Relaxed structures: amorphous SiO2/HfO2 with an oxide layer of 75% Ca and 25% Ge

Each slab has the added oxide between SiO2 below and HfO2 above. Learned potentials melted, quenched and relaxed it. DFT then relaxed only its middle, for up to 12 steps.

A slab (Ca6Ge2Hf24O106Si24), relaxed in r2SCAN:
162
Lattice="10.5 0 0 0 10.5 0 0 0 29" pbc="T T F"
O 7.79 6.24 5.408
O 10.41 6.859 5.399
O 4.939 6.402 5.46
O 6.233 4.165 5.633
O 9.533 4.225 5.739
O 2.525 7.428 5.783
O 0.733 9.463 5.77
O 2.498 0.951 5.949
O 7.831 2.153 6.03
Si 6.339 5.727 5.964
Si 9.263 5.832 5.991
O 10.414 1.648 6.055
Si 0.988 7.881 6.119
O 5.089 1.95 6.192
Si 1.001 0.464 6.396
Si 6.422 2.822 6.501
Si 9.294 2.764 6.464
Si 3.802 6.824 6.575
Si 3.625 1.691 6.86
O 2.949 3.075 7.347
O 4.55 7.909 7.541
O 3.467 5.588 7.609
O 6.349 5.993 7.57
O 9.305 6.053 7.615
O 0.857 7.606 7.721
O 0.977 0.293 8.002
O 1.061 4.887 7.958
O 7.126 8.416 8.045
O 3.947 0.714 8.094
O 9.174 3.035 8.088
O 6.599 3.22 8.088
Si 2.572 4.368 8.221
Si 5.906 7.375 8.275
Si 0.24 6.236 8.351
O 9.079 9.995 8.734
O 6.504 0.295 8.838
Si 7.905 3.385 9.065
Si 7.565 9.588 9.064
Si 4.984 0.712 9.344
Si 0.085 10.449 9.315
O 5.27 6.801 9.708
O 3.131 4.665 9.787
O 8.134 4.806 9.847
O 10.445 6.215 9.928
O 4.816 2.062 10.126
O 7.753 2.269 10.204
O 0.963 9.334 10.175
O 10.384 1.217 10.294
Si 3.964 6.08 10.435
O 4.747 9.939 10.371
O 2.782 7.247 10.541
O 7.256 8.974 10.556
Si 9.467 5.168 10.7
O 10.238 3.808 11.05
Si 1.853 8.407 11.187
Si 5.993 9.624 11.376
Si 10.278 2.243 11.584
Ca 4.036 3.186 11.691
Si 7.303 2.01 11.755
O 4.494 5.455 11.816
O 6.613 0.522 11.955
O 9.008 6.031 12.02
O 0.717 7.709 12.143
O 6.396 3.223 12.283
O 2.71 9.338 12.259
O 8.852 1.936 12.397
O 1.051 2.029 12.509
O 5.321 8.579 12.463
Si 9.819 7.259 12.796
Ca 6.593 5.327 12.906
O 8.831 8.534 12.977
Si 3.971 9.037 13.342
Ca 0.731 0.052 13.642
O 4.634 10.418 13.974
O 10.248 6.665 14.25
O 6.791 1.528 14.51
O 3.328 8.177 14.518
O 7.88 4.253 14.698
Ge 8.368 8.567 14.734
O 2.409 1.003 14.779
O 7.772 6.881 14.768
Si 5.878 0.296 14.937
O 10.153 1.816 14.865
O 9.816 9.416 15.222
O 6.895 9.479 15.163
Ge 8.996 5.545 15.253
Ca 1.849 6.479 15.302
Hf 8.384 2.333 15.4
Hf 1.462 2.524 15.39
O 2.837 4.15 15.365
O 10.47 4.556 15.531
O 5.354 0.484 16.464
Ca 3.152 9.911 16.498
O 1.109 0.655 16.95
O 8.424 0.658 16.932
O 1.246 8.376 17.017
O 8.423 5.751 17.066
O 5.176 3.156 17.23
O 8.3 3.181 17.241
O 8.418 8.489 17.226
Hf 3.387 4.282 17.301
O 5.139 8.545 17.273
Hf 10.187 9.751 17.302
O 1.664 3.042 17.36
O 4.901 5.68 17.526
Hf 6.761 9.71 17.482
O 2.09 5.813 17.604
Hf 6.71 4.544 17.743
Ca 10.42 4.493 17.727
O 3.291 0.741 18.592
Hf 1.407 1.629 18.784
Hf 8.499 1.813 18.802
Hf 4.926 1.852 18.79
Hf 8.564 7.128 18.78
Hf 1.4 7.327 18.756
Hf 5.105 7.292 18.765
O 6.654 0.708 18.872
O 10.116 0.574 18.951
O 6.856 5.998 19.077
O 10.257 6.129 19.061
O 3.4 3.326 19.23
O 6.791 8.522 19.247
O 10.222 8.586 19.168
O 10.228 3.02 19.297
O 6.776 3.263 19.29
O 3.26 8.078 19.251
O 1.51 2.038 20.91
O 5.008 2.037 20.91
O 8.509 2.037 20.911
O 1.507 7.287 20.911
O 5.01 7.287 20.913
O 8.509 7.287 20.913
O 1.513 4.563 21.103
O 5.009 4.562 21.106
O 8.51 4.561 21.109
O 1.51 9.813 21.106
O 5.012 9.812 21.105
O 8.509 9.811 21.11
Hf 3.26 3.448 21.395
Hf 6.759 3.449 21.395
Hf 10.261 3.449 21.394
Hf 3.26 8.699 21.395
Hf 6.76 8.698 21.399
Hf 10.26 8.698 21.397
Hf 1.511 0.785 22.493
Hf 5.011 0.783 22.493
Hf 8.51 0.784 22.495
Hf 1.512 6.033 22.493
Hf 5.01 6.033 22.495
Hf 8.511 6.033 22.495
O 3.26 2.076 22.866
O 6.756 2.075 22.865
O 10.261 2.075 22.864
O 3.261 4.886 22.922
O 6.758 4.886 22.919
O 10.263 4.883 22.919
O 3.256 7.326 22.865
O 6.759 7.326 22.87
O 10.26 7.323 22.868
O 3.261 10.136 22.919
O 6.759 10.136 22.924
O 10.261 10.136 22.92

A slab (Ca6Ge2Hf24O106Si24), relaxed in r2SCAN:
162
Lattice="10.5 0 0 0 10.5 0 0 0 29" pbc="T T F"
O 7.074 5.351 5.393
O 8.519 3.264 5.464
O 4.987 6.878 5.553
O 9.658 9.838 5.585
O 0.181 1.954 5.732
O 0.359 4.674 5.745
O 5.812 2.971 5.831
O 2.232 6.563 5.823
O 10.15 7.222 5.756
O 7.643 7.976 5.834
O 3.707 4.437 5.868
Si 6.57 6.749 6.043
Si 7.146 3.866 6.061
Si 9.993 3.36 6.155
Si 3.713 6.039 6.216
Si 0.732 6.16 6.324
Si 9.18 8.419 6.26
Si 0.029 0.477 6.384
O 3.584 1.677 6.476
Si 4.358 3.107 6.565
O 1.559 10.446 6.592
Si 2.772 0.63 7.435
O 6.54 6.491 7.632
O 7.267 3.893 7.686
O 9.779 0.637 7.829
O 9.819 3.483 7.767
O 3.912 6.239 7.82
O 9.44 8.628 7.879
O 0.684 6.24 7.954
O 3.672 9.899 8.036
O 4.418 3.445 8.135
Si 8.556 4.02 8.641
Si 5.299 6.483 8.644
O 2.139 1.494 8.663
Si 9.726 9.904 8.905
O 8.817 5.601 8.964
Si 10.356 6.102 9.336
O 5.201 7.982 9.292
Si 4.06 9.139 9.42
O 0.703 9.999 9.585
Si 4.367 3.903 9.677
O 5.378 5.232 9.724
Si 1.322 0.986 9.947
O 8.328 2.952 9.903
O 8.693 0.109 9.988
O 2.757 8.381 9.983
O 2.941 4.467 10.149
O 0.13 7.503 10.159
O 0.114 1.948 10.326
O 0.416 4.948 10.327
O 4.623 10.298 10.42
Si 9.05 1.634 10.584
O 4.647 2.548 10.581
Si 1.532 7.939 10.944
O 2.409 1.048 11.101
Si 4.024 1.139 11.177
Si 1.803 4.942 11.202
O 2.061 6.536 11.626
O 1.324 9.153 11.989
O 8.991 1.504 12.209
O 1.742 4.083 12.524
O 4.26 0.891 12.727
O 6.723 1.886 13.245
Ca 5.048 8.867 13.548
Si 8.174 1.365 13.633
O 7.221 8.075 13.649
Si 1.087 9.385 13.595
O 10.088 8.768 13.676
Ca 10.268 3.855 13.787
O 2.464 8.684 14.114
Hf 5.047 1.83 14.315
Ca 2.769 5.194 14.286
Si 8.565 8.695 14.276
O 1.14 0.35 14.373
O 8.226 10.367 14.389
O 0.592 5.649 14.585
O 8.811 2.376 14.71
O 4.464 3.761 14.833
O 5.532 10.461 14.874
O 4.146 7.007 15.048
O 8.623 4.902 15.537
O 1.232 2.874 15.579
O 8.79 7.85 15.657
Ge 2.856 7.995 15.721
Ge 1.859 1.165 15.803
Ca 6.634 6.614 15.842
O 3.551 1.564 15.857
O 6.257 2.17 16.077
Hf 10.09 6.292 16.145
O 1.231 7.7 16.319
Hf 6.84 10.465 16.381
Hf 8.035 3.175 16.504
O 6.245 8.649 16.806
O 3.448 9.234 16.792
Hf 4.527 3.401 16.877
O 8.473 1.012 17.102
Si 1.091 3.599 17.062
O 6.473 4.535 17.146
O 1.35 5.19 17.102
O 1.336 0.634 17.39
O 9.994 3.426 17.391
O 4.019 5.215 17.499
O 5.688 0.302 17.977
O 2.355 3.039 17.973
O 9.346 5.947 18.075
Ca 1.174 8.965 18.197
Hf 4.699 8.909 18.34
O 9.461 9.249 18.422
O 5.091 2.998 18.796
O 5.861 7.223 18.799
O 2.981 7.614 18.782
Hf 2.495 5.745 18.91
Hf 9.301 0.637 18.986
O 7.922 2.591 18.979
Hf 5.768 5.275 18.997
Hf 9.442 4.235 19.288
Hf 1.938 1.461 19.415
Ca 8.331 7.606 19.392
Hf 6.194 1.514 19.465
O 0.202 2.375 19.513
O 3.933 10.418 19.727
O 0.71 5.067 19.829
O 0.73 10.447 19.846
O 7.617 5.102 19.862
O 7.585 10.497 19.883
O 4.013 5.072 19.951
O 2.32 1.205 21.494
O 5.825 1.202 21.494
O 9.323 1.205 21.497
O 2.32 6.456 21.496
O 5.825 6.452 21.491
O 9.326 6.453 21.491
O 2.324 3.926 21.691
O 5.823 3.925 21.684
O 9.324 3.925 21.693
O 2.322 9.178 21.693
O 5.824 9.174 21.687
O 9.323 9.176 21.688
Hf 0.574 5.042 21.979
Hf 4.074 5.04 21.975
Hf 7.574 5.04 21.974
Hf 0.572 10.292 21.98
Hf 4.074 10.29 21.976
Hf 7.574 10.292 21.978
Hf 2.323 2.454 23.08
Hf 5.823 2.454 23.077
Hf 9.323 2.454 23.083
Hf 2.322 7.704 23.081
Hf 5.824 7.702 23.077
Hf 9.322 7.703 23.077
O 4.073 1.157 23.448
O 4.075 6.407 23.449
O 7.574 6.408 23.447
O 0.573 1.159 23.454
O 7.574 1.159 23.453
O 0.574 3.602 23.507
O 4.074 3.599 23.502
O 7.57 3.602 23.504
O 0.571 6.409 23.454
O 4.074 8.849 23.503
O 0.57 8.852 23.505
O 7.572 8.851 23.504

A slab (Ca6Ge2Hf24O106Si24), relaxed in r2SCAN:
162
Lattice="10.5 0 0 0 10.5 0 0 0 29" pbc="T T F"
O 1.726 0.815 5.406
O 8.563 4.352 5.46
O 8.873 7.211 5.539
O 9.904 9.843 5.527
O 4.494 1.259 5.605
O 7.326 1.817 5.73
O 9.898 2.016 5.764
O 2.766 3.223 5.787
O 5.592 3.574 6.011
Si 0.227 0.651 6.068
Si 2.967 1.622 6.098
Si 8.563 2.838 6.145
Si 8.208 5.837 6.115
O 6.58 5.995 6.068
Si 5.797 2.002 6.273
O 1.761 5.754 6.292
Si 9.53 8.482 6.355
Si 2.728 4.519 6.741
Si 5.654 4.928 6.877
O 0.451 7.987 6.909
O 4.114 5.325 7.002
Si 1.43 6.865 7.443
O 8.553 8.902 7.568
O 0.432 0.506 7.684
O 2.876 1.287 7.692
O 8.64 5.703 7.686
O 5.712 1.647 7.844
O 8.455 3.114 7.759
O 2.737 7.598 8.073
O 2.188 3.916 8.156
O 6.353 4.644 8.323
Si 7.969 4.474 8.533
Si 1.719 0.686 8.667
O 0.811 6.047 8.695
O 6.681 10.021 8.986
Si 8.082 9.222 9.065
Si 5.962 0.964 9.237
O 2.014 9.715 9.201
Si 1.505 4.725 9.376
Si 2.743 8.354 9.512
O 4.515 0.679 9.885
O 9.214 10.078 9.882
O 1.639 1.585 9.987
O 7.829 7.868 9.972
O 6.733 1.996 10.176
O 7.993 4.229 10.152
O 4.229 8.611 10.215
O 2.79 5.207 10.279
O 0.43 4.089 10.401
O 1.93 7.627 10.709
Si 6.809 3.39 11.043
O 9.72 6.25 10.96
Si 4.295 10.081 11.041
O 5.563 4.391 11.21
Ca 5.706 6.628 11.238
Si 8.661 7.377 11.329
Si 2.422 6.275 11.452
Si 9.578 10.21 11.485
Si 1.863 1.167 11.576
Si 10.372 4.949 11.717
O 2.887 10.358 11.743
O 0.458 0.394 11.907
O 9.494 8.64 11.994
O 5.491 10.153 12.086
O 8.468 0.585 12.221
O 2.438 2.37 12.414
O 1.262 5.63 12.369
O 3.72 6.464 12.366
O 7.602 6.862 12.397
O 6.951 2.753 12.554
Ca 3.907 3.997 12.842
O 9.515 4.298 12.854
Hf 6.817 0.667 13.191
O 7.36 9.324 13.883
Ca 2.817 7.558 14.22
Ca 8.045 3.64 14.342
Ca 8.909 7.64 14.29
O 5.707 7.309 14.699
O 4.834 4.804 14.822
O 0.558 7.886 14.834
O 6.763 1.673 14.989
Si 6.347 8.787 15.037
O 5.262 9.965 15.194
O 2 5.591 15.374
Si 5.73 5.891 15.589
O 7.259 5.298 15.804
Ge 0.777 6.614 15.988
O 9.591 6.069 16.152
O 3.241 8.216 16.166
O 7.46 8.472 16.183
Hf 5.338 1.153 16.358
O 3.667 2.212 16.474
Ca 3.323 4.517 16.738
O 5.115 6.193 17.06
Ge 8.444 5.322 17.328
O 8.683 3.505 17.364
O 6.13 2.647 17.634
O 1.274 7.137 17.641
O 3.989 10.442 17.75
O 6.546 0.041 17.774
O 1.505 3.218 17.824
O 1.403 10.388 17.812
O 9.06 0.007 17.889
Hf 2.766 8.726 17.863
Hf 2.607 1.524 18.12
O 7.495 6.673 18.149
Hf 7.901 8.789 18.106
Hf 7.975 1.734 18.202
O 9.652 5.317 18.774
O 4.238 4.851 19.007
Hf 5.537 6.444 19.042
O 4.385 8.272 19.072
O 9.557 8.438 19.201
Hf 0.226 3.539 19.271
Hf 0.074 10.393 19.336
Hf 5.383 3.302 19.434
Hf 0.356 6.858 19.431
Hf 5.275 10.255 19.384
O 4.142 1.663 19.506
O 9.515 1.861 19.471
O 1.446 1.521 19.849
O 6.673 4.9 19.846
O 1.526 8.616 19.822
O 6.767 8.777 19.762
O 6.79 1.55 19.869
O 1.395 5.116 19.907
O 0.3 3.321 21.483
O 5.55 3.321 21.489
O 0.298 6.823 21.484
O 5.548 6.824 21.489
O 0.298 10.321 21.484
O 5.547 10.322 21.49
O 2.829 3.322 21.683
O 8.077 3.323 21.686
O 2.827 6.822 21.683
O 8.075 6.825 21.687
O 2.826 10.322 21.684
O 8.075 10.323 21.687
Hf 1.715 1.573 21.967
Hf 6.964 1.573 21.975
Hf 1.716 5.07 21.968
Hf 6.966 5.073 21.973
Hf 1.714 8.572 21.968
Hf 6.962 8.573 21.976
Hf 4.301 3.321 23.073
Hf 9.553 3.322 23.071
Hf 4.298 6.821 23.073
Hf 9.551 6.823 23.071
Hf 4.298 10.322 23.074
Hf 9.551 10.322 23.071
O 0.346 1.573 23.439
O 5.595 1.572 23.446
O 0.347 5.07 23.439
O 5.595 5.071 23.443
O 0.346 8.573 23.442
O 5.594 8.572 23.448
O 3.154 1.573 23.496
O 8.406 1.573 23.499
O 3.155 5.072 23.497
O 8.407 5.075 23.498
O 3.153 8.572 23.495
O 8.406 8.574 23.5

A slab (Ca6Ge2Hf24O106Si24), relaxed in r2SCAN:
162
Lattice="10.5 0 0 0 10.5 0 0 0 29" pbc="T T F"
O 9.453 1.031 5.421
O 2.692 1.472 5.434
O 0.976 9.902 5.413
O 9.105 8.671 5.62
O 3.424 9.337 5.606
O 3.265 4.152 5.656
O 4.354 6.725 5.679
O 8.498 3.562 5.803
Si 9.963 10.041 5.933
Si 2.359 10.477 6.028
O 0.69 3.065 6.052
O 5.934 4.643 6.091
O 8.193 6.123 6.147
Si 9.647 2.476 6.216
Si 2.338 2.895 6.184
Si 4.397 5.188 6.294
Si 4.208 8.184 6.426
Si 7.524 4.675 6.531
O 5.645 8.907 6.705
Si 8.807 7.499 6.753
O 10.143 7.243 7.616
O 9.979 10.101 7.555
O 2.252 0.192 7.66
O 2.799 2.696 7.74
O 9.347 2.107 7.779
O 3.351 7.867 7.779
O 7.481 0.161 7.907
O 3.961 5.355 7.863
O 7.769 8.031 7.86
Si 6.704 9.219 7.89
O 7.533 4.379 8.118
Si 9.003 0.622 8.336
Si 2.952 1.328 8.605
Si 3.072 6.487 8.615
O 1.5 6.109 8.748
O 4.458 0.77 8.869
Si 0.007 6.649 9.069
O 5.994 9.195 9.344
O 9.467 5.486 9.383
Si 8.82 4.001 9.489
O 8.937 0.61 9.903
O 2.022 1.627 9.93
O 10.244 3.163 9.912
O 4.02 6.623 9.933
Si 5.011 10.28 10.043
O 10.498 7.668 10.329
O 7.731 3.727 10.573
Ca 6.223 5.259 10.66
O 3.888 9.297 10.699
Si 0.839 2.366 10.845
O 5.682 0.769 11.122
Si 4.025 7.724 11.133
Si 9.161 0.448 11.484
O 0.071 1.189 11.723
O 5.502 7.464 11.8
Si 9.836 7.924 11.806
O 9.071 9.359 11.758
O 1.528 3.318 11.949
O 2.801 7.297 12.022
O 8.803 6.686 12.095
O 7.985 1.119 12.399
Si 6.402 0.736 12.574
O 6.679 5.197 12.822
O 0.323 8.088 13.06
O 6.325 9.74 13.109
Si 7.92 6.049 13.333
Ge 5.856 8.126 13.444
Si 1.909 3.649 13.529
O 2.549 10.289 13.511
O 5.685 1.755 13.633
Hf 2.313 8.345 13.624
O 3.365 4.229 13.67
O 0.779 4.691 14.109
O 7.33 7.413 14.09
O 4.368 8.027 14.301
O 8.767 5.192 14.408
O 1.633 2.31 14.457
Ca 5.328 4.465 14.479
Ge 2.255 0.76 14.921
Si 10.149 4.865 15.25
Si 5.436 1.405 15.261
O 1.79 7.649 15.3
Ca 10.09 8.224 15.327
O 3.901 0.985 15.621
O 6.534 0.32 15.667
O 1.03 10.383 15.844
Ca 8.371 1.789 15.957
O 5.854 2.825 16.01
O 10.011 3.494 16.135
O 5.616 5.938 16.16
O 10.34 6.154 16.202
Ca 3.65 7.032 16.306
O 2.521 5.417 17.541
O 9.823 1.24 17.602
O 7.551 8.21 17.645
O 10.157 8.472 17.574
O 1.921 1.452 17.836
O 7.692 4.821 17.807
Hf 6.401 6.55 17.844
Ca 6.134 9.964 17.761
O 7.218 1.607 17.907
O 2.169 8.47 17.855
Hf 0.481 2.939 17.953
Hf 0.837 6.702 17.977
Hf 0.778 10.136 17.976
Hf 6.204 3.383 18.125
O 4.841 7.848 18.189
O 0.152 4.849 18.415
O 4.361 2.864 18.704
O 5.205 5.173 18.865
O 4.407 10.358 19.087
Hf 3.295 4.824 19.258
Hf 8.699 8.419 19.301
Hf 8.552 1.262 19.377
Hf 3.21 1.405 19.376
Hf 3.418 8.585 19.375
O 9.716 2.956 19.514
Hf 8.886 4.955 19.455
O 9.947 6.811 19.525
O 9.855 10.136 19.496
O 2.013 3.218 19.763
O 7.417 6.638 19.809
O 2.315 6.66 19.792
O 7.325 10.081 19.812
O 1.97 10.165 19.807
O 7.217 3.204 19.877
O 3.23 1.411 21.479
O 8.48 1.411 21.48
O 3.229 4.905 21.477
O 8.479 4.907 21.482
O 3.228 8.41 21.474
O 8.477 8.408 21.48
O 0.702 1.414 21.675
O 5.951 1.406 21.669
O 0.7 4.909 21.673
O 5.951 4.903 21.674
O 0.7 8.41 21.675
O 5.95 8.405 21.671
Hf 1.819 3.161 21.963
Hf 7.069 3.155 21.962
Hf 1.814 6.659 21.958
Hf 7.065 6.655 21.962
Hf 1.816 10.161 21.961
Hf 7.067 10.156 21.961
Hf 4.484 1.405 23.062
Hf 9.732 1.41 23.066
Hf 4.481 4.903 23.063
Hf 9.732 4.907 23.066
Hf 4.478 8.404 23.06
Hf 9.729 8.408 23.065
O 3.188 3.159 23.438
O 8.438 3.159 23.438
O 3.184 6.66 23.43
O 8.434 6.662 23.437
O 3.186 10.156 23.434
O 8.435 10.159 23.437
O 0.38 3.161 23.491
O 5.63 3.152 23.487
O 0.376 6.657 23.487
O 5.625 6.653 23.486
O 0.377 10.16 23.486
O 5.628 10.155 23.484

A slab (Ca6Ge2Hf24O106Si24), relaxed in r2SCAN:
162
Lattice="10.5 0 0 0 10.5 0 0 0 29" pbc="T T F"
O 9.097 1.572 5.329
O 8.231 4.339 5.418
O 7.171 6.848 5.419
O 8.261 9.441 5.475
O 0.413 10.182 5.718
Si 9.341 0.075 5.98
Si 8.939 3.014 6.121
O 5.529 4.785 6.09
Si 7.1 5.345 6.099
Si 7.196 8.347 6.107
O 5.653 8.899 6.125
O 3.192 10.084 6.07
O 5.599 0.946 6.303
O 2.897 3.779 6.542
O 10.487 3.394 6.632
Si 4.717 10.113 6.69
Si 1.708 10.411 6.702
O 1.726 1.472 7.141
O 7.702 2.66 7.145
Si 4.393 4.19 7.148
Si 1.526 3.075 7.206
Si 6.295 1.896 7.442
O 9.164 0.213 7.598
O 7.702 8.119 7.636
O 7.541 5.536 7.659
O 5.116 2.912 7.844
O 1.435 9.415 7.958
O 4.487 10.1 8.299
O 4.138 5.215 8.381
O 6.744 0.899 8.633
Si 7.386 6.855 8.603
O 1.603 3.578 8.739
O 1.108 6.369 8.819
Si 8.28 0.438 8.918
Si 1.381 8.069 8.973
O 5.848 6.997 9.102
Si 0.932 4.854 9.538
O 2.926 8.197 9.454
O 9.21 1.579 9.629
Si 4.881 5.836 9.702
Si 3.852 9.529 9.655
O 9.951 4.25 9.893
O 8.421 7.04 9.857
O 0.173 8.468 9.947
O 8.256 9.66 9.868
O 2.856 0.111 10.406
Si 9.129 8.424 10.459
Si 9.227 2.898 10.551
O 7.678 3.338 10.606
O 5.785 4.868 10.609
O 5.149 9.259 10.557
O 3.782 6.282 10.791
O 1.576 4.912 11.038
Si 6.841 4.233 11.639
Si 2.748 5.696 11.849
Si 2.905 0.321 12.007
O 9.715 2.539 12.04
O 9.13 8.644 12.032
Si 5.345 9.328 12.17
O 3.644 1.737 12.349
O 6.142 0.302 12.477
O 2.007 6.891 12.642
O 6.094 3.192 12.687
O 7.704 5.142 12.665
O 3.802 9.632 12.664
O 1.481 0.187 12.818
O 5.973 8.049 12.778
O 3.365 4.663 12.937
Ca 8.999 0.349 13.062
Ge 5.244 1.706 13.052
Ca 9.949 4.527 13.106
Ca 7.907 7.543 13.459
Si 1.449 7.065 14.159
O 10.414 6.592 14.266
Si 1.726 10.193 14.371
O 7.817 9.607 14.481
O 1.653 8.608 14.55
Ge 3.51 4.773 14.685
O 5.372 1.851 14.796
Ca 6.905 3.852 14.846
O 3.083 0.304 14.944
O 9.226 4.07 15.098
O 2.407 6.13 15.155
O 0.493 0.348 15.251
O 5.059 5.213 15.297
O 8.236 1.699 15.462
O 3.024 3.289 15.461
Hf 7.224 0.06 16.044
Hf 3.787 1.601 16.21
Ca 9.652 5.989 16.34
Hf 9.195 2.935 16.8
Si 0.64 0.115 16.882
O 5.339 0.457 16.969
O 7.876 4.403 17.196
Ca 4.268 6.321 17.197
O 0.506 9.072 17.2
O 7.766 9.114 17.238
O 2.115 0.746 17.339
O 0.233 4.258 17.251
O 10.127 1.103 17.685
O 7.575 1.321 17.995
O 5.535 4.661 18.315
O 9.373 7.084 18.344
O 2.674 4.669 18.413
O 2.604 7.785 18.373
O 5.608 7.927 18.439
O 4.033 2.163 18.52
Hf 5.717 0.969 18.901
Hf 0.542 8.127 18.973
Hf 7.685 8.16 18.969
Hf 0.806 4.392 19.083
Hf 7.401 4.423 19.128
O 9.222 3.131 19.179
Hf 2.568 0.926 19.362
Hf 8.843 0.859 19.445
O 9.431 9.476 19.499
Hf 4.14 4.331 19.624
Hf 4.037 8.119 19.616
O 4.21 10.242 19.594
O 6.936 10.05 19.843
O 1.538 2.647 19.875
O 6.365 2.753 19.902
O 0.933 6.24 19.885
O 7.181 6.255 19.853
O 1.471 9.824 19.876
O 4.248 6.204 20.09
O 2.794 1.023 21.488
O 8.046 1.03 21.494
O 2.796 4.527 21.489
O 8.046 4.521 21.494
O 2.796 8.025 21.493
O 8.045 8.025 21.494
O 0.267 1.024 21.683
O 5.518 1.026 21.684
O 0.269 4.526 21.686
O 5.519 4.524 21.687
O 0.267 8.025 21.687
O 5.519 8.024 21.688
Hf 1.383 2.775 21.97
Hf 6.636 2.775 21.98
Hf 1.384 6.276 21.975
Hf 6.633 6.274 21.977
Hf 1.383 9.775 21.974
Hf 6.633 9.776 21.975
Hf 4.047 1.023 23.073
Hf 9.299 1.025 23.078
Hf 4.046 4.523 23.076
Hf 9.299 4.524 23.078
Hf 4.048 8.024 23.077
Hf 9.298 8.024 23.077
O 2.753 2.776 23.443
O 2.753 9.779 23.448
O 8.003 9.778 23.448
O 5.194 2.772 23.502
O 8.004 2.778 23.457
O 10.447 2.774 23.498
O 2.753 6.275 23.45
O 5.194 6.273 23.502
O 8.004 6.276 23.45
O 10.445 6.275 23.501
O 5.194 9.774 23.499
O 10.445 9.775 23.501

A slab (Ca6Ge2Hf24O106Si24), relaxed in r2SCAN:
162
Lattice="10.5 0 0 0 10.5 0 0 0 29" pbc="T T F"
O 8.244 7.063 5.24
O 8.393 4.509 5.25
O 7.973 9.884 5.325
O 0.347 5.81 5.461
O 7.394 2.097 5.592
O 5.726 4.216 5.725
O 3.001 4.612 5.754
Si 9.213 5.822 5.777
O 9.852 1.128 5.928
Si 7.237 3.66 6.029
Si 8.248 0.815 6.101
Si 8.273 8.459 6.082
O 0.649 3.451 6.172
Si 1.443 4.853 6.265
O 4.195 2.248 6.361
Si 4.308 3.884 6.449
O 9.821 8.393 6.518
Si 0.405 1.994 6.809
O 1.873 1.411 7.059
O 1.326 9.439 7.328
Si 3.43 1.327 7.449
O 9.158 5.789 7.403
O 7.431 8.527 7.497
O 7.485 3.846 7.642
O 3.8 10.243 7.553
O 7.784 0.582 7.655
O 1.698 5.361 7.795
Si 0.031 8.687 7.921
O 4.382 4.26 8.052
O 3.086 7.684 8.116
O 10.147 2.132 8.204
Si 2.68 9.255 8.176
Si 8.338 4.94 8.5
Si 7.905 9.722 8.536
Si 1.965 6.646 8.734
O 0.535 7.417 8.791
O 3.798 1.893 8.921
O 9.495 9.501 8.865
O 7.214 5.868 9.257
Si 4.401 3.34 9.407
O 9.142 4.093 9.623
Si 10.203 2.836 9.673
O 2.397 9.703 9.667
O 7.012 9.934 9.806
O 1.09 3.587 10.024
O 5.81 3.148 10.228
O 2.198 6.063 10.208
O 3.518 3.917 10.619
Si 6.531 6.345 10.625
O 4.986 6.866 10.726
O 10.022 1.681 10.811
Si 2.061 4.584 10.836
Ca 3.273 0.242 11.216
O 7.375 7.641 11.155
Si 6.912 9.222 11.226
O 5.3 9.402 11.464
Si 6.269 3.548 11.752
O 6.674 5.16 11.751
Si 4.563 7.96 11.9
O 7.606 2.736 12.129
O 3.067 8.306 12.191
Si 0.189 1.335 12.28
O 7.888 9.878 12.282
O 1.763 1.348 12.386
O 1.629 4.761 12.377
O 5.145 3.224 12.887
O 10.287 10.383 13.006
O 9.67 7.844 13.14
O 5.584 7.662 13.18
O 10.007 2.447 13.3
Si 9.067 9.317 13.29
Si 8.426 2.872 13.541
Ca 7.813 6.478 13.641
Ca 1.531 8.262 13.767
O 4.055 5.382 13.92
Ge 2.291 5.042 13.982
O 8.324 4.368 14.131
Si 4.468 3.81 14.277
O 2.837 3.377 14.525
O 7.858 1.853 14.663
O 8.331 9.314 14.723
O 1.408 6.223 14.835
Ge 5.256 8.253 14.824
O 3.575 8.65 14.992
Ca 1.009 1.965 15.365
O 5.362 3.486 15.541
O 6.224 6.985 15.549
O 5.735 9.845 15.54
Hf 7.71 0.246 15.976
Ca 8.312 3.523 16.294
O 0.074 3.696 16.314
O 9.672 0.66 16.415
O 1.923 9.841 16.611
Hf 3.897 9.943 16.731
Ca 0.451 6.372 17.021
O 3.967 1.471 17.133
O 6.874 1.766 17.303
Hf 5.877 6.456 17.49
O 4.426 8.049 17.51
Hf 5.289 3.083 17.586
O 6.88 4.62 17.649
O 4.364 5.024 17.618
O 1.314 1.722 17.666
O 7.613 9.926 17.809
Hf 0.293 10.224 17.802
O 10.124 8.348 17.92
O 7.546 7.124 18.167
Hf 0.356 3.517 18.28
O 1.723 5.006 18.317
O 9.555 5.188 18.343
O 8.95 2.75 18.813
O 3.956 10.171 18.861
Hf 2.765 1.427 19.016
Hf 7.625 1.067 19.192
O 3.908 3.092 19.164
Hf 8.426 8.553 19.177
O 9.428 0.007 19.446
Hf 8.066 4.49 19.399
Hf 3.403 5.051 19.357
O 5.144 6.614 19.545
Hf 3.897 8.256 19.458
O 6.469 2.99 19.59
O 1.494 10.332 19.576
O 1.412 2.81 19.94
O 2.41 7.019 19.929
O 6.861 9.845 20.192
O 7.845 7.298 20.758
O 10.124 8.35 20.878
O 9.525 4.37 21.043
O 4.485 4.82 21.246
Hf 0.41 10.35 21.32
O 4.502 1.441 21.406
O 7.116 1.439 21.355
O 9.823 1.543 21.384
O 7.013 4.886 21.365
O 4.552 8.29 21.37
O 1.731 4.913 21.589
Hf 1.061 6.909 21.572
Hf 5.992 3.167 21.742
Hf 0.66 3.111 21.849
Hf 6.098 6.7 21.772
O 1.802 1.254 21.914
O 1.824 8.858 22.119
Hf 5.899 10.38 22.085
Hf 8.674 8.122 22.444
O 6.698 8.649 22.574
Hf 8.585 4.814 22.767
O 9.977 6.546 22.779
Hf 8.452 1.5 22.92
Hf 3.278 4.916 22.892
O 9.412 10.021 22.882
Hf 3.518 8.263 23.029
Hf 3.378 1.636 23.053
O 4.625 3.237 23.282
O 7.346 3.253 23.25
O 4.704 6.528 23.291
O 7.547 6.488 23.269
O 2.249 6.671 23.333
O 9.821 3.17 23.402
O 2.147 3.246 23.454
O 4.079 10.218 23.477
O 6.836 0.557 23.66
